Crystal record: Mg3Zn4Si2 (P-62m)

Mg3Zn4Si2 was derived from Sc3Zn4Si2 (P-62m; itself a constructed crystal) by replacing Sc by Mg.

How was it computed?
The geometry is from r2SCAN (our DFT code, 500 eV cutoff) under symmetry constraints. Values from the hybrid HSE06 (our DFT code), PBEsol (our DFT code) and the machine-learned potential PET-OMAD-S follow a separate relaxation.

Computing times, on virtual CPUs of a shared AMD EPYC server
Method | k-points | One run
r2SCAN (our DFT code) | 6×6×8 | 44 s on 1 CPU
PBEsol (our DFT code) | 6×6×8 | 29 s on 1 CPU
r2SCAN+SOC (our DFT code) | 6×6×8 | 1.8 min on 1 CPU
OFR2 (VASP) | 6×6×8 | not given
HSEsol+SOC (our DFT code) | 6×6×8 | 3.5 min on 16 CPUs
HSE06 (our DFT code) | 6×6×8 | 53 s on 6 CPUs
PET-OMAD-S | n/a | under 1 s on 1 CPU
One run is the wall time to compute the 9-atom cell from scratch, at fixed geometry with those k-points, plus any analysis of its bands, orbitals and charges, which differs between methods.

r2SCAN: This metal's shear constants change too much with the k-mesh or smearing to give. HSE06 tends to make a metal's bands too wide and its moments too large, so a GGA is often nearer to measurement. The density of states is a broadened average over interpolated bands, and can be 20% or more from the value at the Fermi level itself.

Where are the atoms?
Hexagonal, P-62m (No. 189), with a = 6.507 Å, c = 4.081 Å
Si 2d (1/3, 2/3, 1/2)
Mg 3f (0, 0.5715, 0)
Zn 1a (0, 0, 0), 3g (0, 0.2463, 1/2)

What does the calculation predict?
Property | Method and value
Formation energy (eV/atom) | r2SCAN gives −0.059, HSE06 gives −0.040, PBEsol gives −0.073, PET-OMAD-S gives −0.079
Volume per atom (Å³) | r2SCAN gives 16.63, HSE06 gives 17.11, PBEsol gives 16.47, PET-OMAD-S gives 16.45
Bulk modulus (GPa) | r2SCAN gives 75, HSE06 gives 68, PBEsol gives 74, PET-OMAD-S gives 72
Density of states at E_F (states/eV per atom) | r2SCAN gives 0.34, HSE06 gives 0.33, PBEsol gives 0.35
Highest phonon at Γ (cm⁻¹) | HSE06 gives 298, PBEsol gives 303, PET-OMAD-S gives 298

It has no band gap in r2SCAN, and the states at the Fermi level are mainly Si p and Zn p. It has none in HSEsol+SOC or HSE06 either.

What is known of its stability?
At 0 K, PBEsol finds no imaginary vibration at the zone centre.